Relaxed structures: Cmcm HfGe2(010) on P4/mmm NbIr(100)

3 cells of HfGe2(010) on 4 of NbIr(100), with [100] along [001]; the film is strained by +2.0% and +1.9% in the plane and −1.5% along its normal. The learned potential PET-MAD placed the film on the substrate, for up to three pairs of terminations. DFT then relaxed up to 6 Å on each side of the interface, with the rest of the substrate held and the rest of the film rigid, and the same atoms of each slab alone.

The interface (24 Ge, 12 Hf, 20 Ir and 20 Nb atoms), relaxed in r2SCAN+rVV10:
76
Lattice="0 3.857 0 -11.4116 0 0 0 0 40.32" pbc="T T F"
Nb -8.559 0.002 6.755
Nb -5.706 0.002 6.755
Nb -2.853 0.002 6.755
Nb 0 0.002 6.755
Ir -9.985 1.928 7.952
Ir -7.132 1.928 7.952
Ir -4.279 1.928 7.952
Ir -1.426 1.928 7.952
Nb -8.559 0.001 9.474
Nb -5.706 0.001 9.474
Nb -2.853 0.001 9.474
Nb 0 0.001 9.474
Ir -9.985 1.928 10.887
Ir -7.132 1.928 10.887
Ir -4.279 1.928 10.887
Ir -1.426 1.928 10.887
Nb -8.559 0 12.308
Nb -5.706 0 12.308
Nb -2.853 0 12.308
Nb 0 0 12.308
Ir -9.985 1.929 13.734
Ir -7.132 1.929 13.734
Ir -4.279 1.929 13.734
Ir -1.426 1.929 13.734
Nb -2.852 0 15.126
Nb -11.408 0 15.165
Nb -8.558 0 15.182
Nb -5.709 0 15.165
Ir -4.287 1.929 16.548
Ir -1.417 1.928 16.548
Ir -9.977 1.928 16.602
Ir -7.139 1.928 16.602
Nb -11.401 0 18.036
Nb -5.713 0 18.036
Nb -2.852 0 17.978
Nb -8.557 0 18.065
Ir -4.239 1.928 19.317
Ir -1.464 1.929 19.317
Ir -10.015 1.928 19.489
Ir -7.099 1.928 19.489
Hf -8.557 0 21.082
Hf -4.971 0 21.082
Hf -0.729 0 21.081
Ge -2.851 1.929 21.415
Ge -10.373 1.928 21.927
Ge -6.74 1.928 21.926
Ge -4.719 1.928 23.446
Ge -0.982 1.928 23.446
Ge -8.556 1.928 23.632
Hf -2.85 0 24.12
Hf -10.476 0 24.232
Hf -6.636 0 24.232
Ge -8.556 0 26.343
Ge -4.752 0 26.343
Ge -0.949 0 26.343
Ge -10.458 1.928 26.342
Ge -6.654 1.928 26.342
Ge -2.85 1.928 26.342
Hf -8.556 1.929 28.482
Hf -4.752 1.929 28.482
Hf -0.948 1.929 28.482
Ge -10.458 0 29.139
Ge -6.654 0 29.139
Ge -2.85 0 29.139
Ge -8.559 3.856 31.053
Ge -4.755 3.856 31.053
Ge -0.951 3.856 31.053
Hf -10.461 1.929 31.339
Hf -6.657 1.929 31.339
Hf -2.853 1.929 31.339
Ge -10.455 0.011 33.623
Ge -6.651 0.011 33.623
Ge -2.848 0.011 33.623
Ge -8.559 1.935 33.611
Ge -4.755 1.935 33.611
Ge -0.952 1.935 33.611

The strained slab of Cmcm HfGe2(010) alone (24 Ge and 12 Hf atoms), relaxed in r2SCAN+rVV10:
36
Lattice="0 3.857 0 -11.4116 0 0 0 0 25.6" pbc="T T F"
Ge -10.447 1.932 6.528
Ge -6.643 1.932 6.528
Ge -2.839 1.932 6.528
Hf -8.545 0.003 6.708
Hf -4.742 0.003 6.708
Hf -0.938 0.003 6.708
Ge -8.553 1.931 8.742
Ge -4.749 1.931 8.742
Ge -0.945 1.931 8.742
Hf -10.455 0.003 9.506
Hf -6.651 0.003 9.506
Hf -2.847 0.003 9.506
Ge -8.553 0.003 11.65
Ge -4.749 0.003 11.65
Ge -0.945 0.003 11.65
Ge -10.455 1.931 11.648
Ge -6.651 1.931 11.648
Ge -2.847 1.931 11.648
Hf -8.553 1.932 13.788
Hf -4.749 1.932 13.788
Hf -0.945 1.932 13.788
Ge -10.454 0.003 14.445
Ge -6.651 0.003 14.445
Ge -2.847 0.003 14.445
Ge -8.555 0.002 16.359
Ge -4.752 0.002 16.359
Ge -0.948 0.002 16.359
Hf -10.458 1.932 16.645
Hf -6.654 1.932 16.645
Hf -2.85 1.932 16.645
Ge -10.452 0.014 18.93
Ge -6.648 0.014 18.93
Ge -2.844 0.014 18.93
Ge -8.556 1.938 18.918
Ge -4.752 1.938 18.918
Ge -0.948 1.938 18.918

The interface (24 Ge, 12 Hf, 20 Ir and 20 Nb atoms), relaxed in r2SCAN+rVV10:
76
Lattice="0 3.857 0 -11.4116 0 0 0 0 40.32" pbc="T T F"
Nb -8.559 0.002 6.706
Nb -5.706 0.002 6.706
Nb -2.853 0.002 6.706
Nb 0 0.002 6.706
Ir -9.985 1.928 7.904
Ir -7.132 1.928 7.904
Ir -4.279 1.928 7.904
Ir -1.426 1.928 7.904
Nb -8.559 0.001 9.426
Nb -5.706 0.001 9.426
Nb -2.853 0.001 9.426
Nb 0 0.001 9.426
Ir -9.985 1.928 10.839
Ir -7.132 1.928 10.839
Ir -4.279 1.928 10.839
Ir -1.426 1.928 10.839
Nb -8.559 0 12.259
Nb -5.706 0 12.259
Nb -2.853 0 12.259
Nb 0 0 12.259
Ir -9.985 1.929 13.686
Ir -7.132 1.929 13.686
Ir -4.279 1.929 13.686
Ir -1.426 1.929 13.686
Nb -8.558 0 15.036
Nb -5.672 0 15.126
Nb -0.034 0 15.125
Nb -2.853 0 15.185
Ir -10.008 1.929 16.46
Ir -7.108 1.929 16.462
Ir -4.263 1.929 16.627
Ir -1.442 1.929 16.626
Nb -8.558 0 17.832
Nb -5.674 0 18.048
Nb -0.031 0 18.046
Nb -2.853 0 18.159
Ir -9.915 1.929 19.205
Ir -7.202 1.929 19.208
Ir -4.389 1.929 19.498
Ir -1.315 1.929 19.497
Ge -8.558 0 20.652
Ge -4.687 0 21.253
Ge -1.013 0 21.252
Ge -10.609 1.929 21.457
Ge -6.502 1.929 21.459
Ge -2.85 1.929 21.471
Hf -10.498 0 23.464
Hf -6.606 0 23.468
Hf -2.847 0 23.52
Ge -8.553 1.929 24.033
Ge -4.742 1.929 24.154
Ge -0.951 1.929 24.153
Ge -10.455 1.929 25.919
Ge -6.651 1.929 25.919
Ge -2.847 1.929 25.919
Hf -8.553 0 26.578
Hf -4.749 0 26.578
Hf -0.945 0 26.578
Ge -10.455 0 28.718
Ge -6.652 0 28.718
Ge -2.848 0 28.718
Ge -8.553 1.929 28.716
Ge -4.75 1.929 28.716
Ge -0.946 1.929 28.716
Hf -10.455 1.924 30.829
Hf -6.651 1.924 30.829
Hf -2.847 1.924 30.829
Ge -8.554 3.854 31.547
Ge -4.75 3.854 31.547
Ge -0.946 3.854 31.547
Hf -8.555 1.928 33.505
Hf -4.751 1.928 33.505
Hf -0.947 1.928 33.505
Ge -10.454 3.856 33.692
Ge -6.65 3.856 33.692
Ge -2.846 3.856 33.692

The strained slab of Cmcm HfGe2(010) alone (24 Ge and 12 Hf atoms), relaxed in r2SCAN+rVV10:
36
Lattice="0 3.857 0 -11.4116 0 0 0 0 25.6" pbc="T T F"
Ge -6.637 1.936 6.388
Ge -2.848 1.935 6.364
Ge -10.451 1.936 6.467
Ge -8.552 0.007 6.593
Ge -4.746 0.007 6.648
Ge -0.932 0.007 6.607
Hf -6.651 0.006 8.85
Hf -2.836 0.006 8.845
Hf -10.447 0.006 8.866
Ge -8.547 1.934 9.284
Ge -4.743 1.934 9.273
Ge -0.939 1.934 9.282
Ge -10.449 1.934 11.173
Ge -6.645 1.934 11.173
Ge -2.841 1.934 11.173
Hf -8.547 0.006 11.832
Hf -4.743 0.006 11.832
Hf -0.939 0.006 11.832
Ge -10.449 0.006 13.973
Ge -6.645 0.006 13.973
Ge -2.841 0.006 13.973
Ge -8.547 1.934 13.971
Ge -4.743 1.934 13.971
Ge -0.94 1.934 13.971
Hf -10.449 1.929 16.083
Hf -6.645 1.929 16.083
Hf -2.841 1.929 16.083
Ge -8.548 0.003 16.801
Ge -4.744 0.003 16.801
Ge -0.94 0.003 16.801
Hf -8.548 1.933 18.759
Hf -4.745 1.933 18.759
Hf -0.941 1.933 18.759
Ge -10.448 0.004 18.947
Ge -6.644 0.004 18.947
Ge -2.84 0.004 18.947

The interface (24 Ge, 12 Hf, 20 Ir and 20 Nb atoms), relaxed in r2SCAN+rVV10:
76
Lattice="0 3.857 0 -11.4116 0 0 0 0 40.32" pbc="T T F"
Ir -9.981 1.931 6.536
Ir -7.128 1.931 6.536
Ir -4.275 1.931 6.536
Ir -1.422 1.931 6.536
Nb -8.558 0.006 7.691
Nb -5.705 0.006 7.691
Nb -2.852 0.006 7.691
Nb 0.001 0.006 7.691
Ir -9.984 1.929 9.242
Ir -7.131 1.929 9.242
Ir -4.279 1.929 9.242
Ir -1.426 1.929 9.242
Nb -8.561 0.003 10.666
Nb -5.708 0.003 10.666
Nb -2.855 0.003 10.666
Nb -0.002 0.003 10.666
Ir -9.985 1.929 12.099
Ir -7.132 1.929 12.099
Ir -4.279 1.929 12.099
Ir -1.426 1.929 12.099
Nb -8.559 0 13.525
Nb -5.706 0 13.525
Nb -2.853 0 13.525
Nb 0 0 13.525
Ir -9.967 1.928 14.921
Ir -4.298 1.928 14.921
Ir -1.427 1.928 14.899
Ir -7.133 1.928 14.956
Nb -2.89 0 16.3
Nb -11.376 3.857 16.3
Nb -8.527 0 16.411
Nb -5.739 3.856 16.411
Ir -1.428 1.928 17.697
Ir -9.979 1.928 17.803
Ir -4.288 1.928 17.803
Ir -7.134 1.928 17.889
Nb -2.811 3.856 19.081
Nb -0.046 3.856 19.081
Nb -5.657 0.001 19.364
Nb -8.611 3.856 19.362
Ge -1.43 1.928 20.741
Ge -8.952 1.928 21.443
Ge -5.319 1.928 21.443
Ge -10.745 3.856 21.526
Ge -3.527 3.856 21.526
Ge -7.136 3.856 21.646
Hf -10.914 1.928 23.607
Hf -3.357 1.928 23.607
Hf -7.136 1.927 23.748
Ge -1.43 3.856 24.164
Ge -9.051 3.856 24.298
Ge -5.22 3.856 24.298
Ge -10.939 3.856 26.08
Ge -7.135 3.856 26.08
Ge -3.331 3.856 26.08
Hf -9.037 1.927 26.739
Hf -5.234 1.927 26.739
Hf -1.43 1.927 26.739
Ge -10.94 1.927 28.879
Ge -7.136 1.927 28.879
Ge -3.332 1.927 28.879
Ge -9.038 3.855 28.878
Ge -5.234 3.855 28.878
Ge -1.43 3.855 28.878
Hf -10.939 3.85 30.99
Hf -7.135 3.85 30.99
Hf -3.331 3.85 30.99
Ge -9.038 1.924 31.708
Ge -5.234 1.924 31.708
Ge -1.431 1.924 31.708
Hf -9.039 3.855 33.666
Hf -5.235 3.855 33.666
Hf -1.431 3.855 33.666
Ge -10.938 1.925 33.854
Ge -7.135 1.925 33.854
Ge -3.331 1.925 33.854
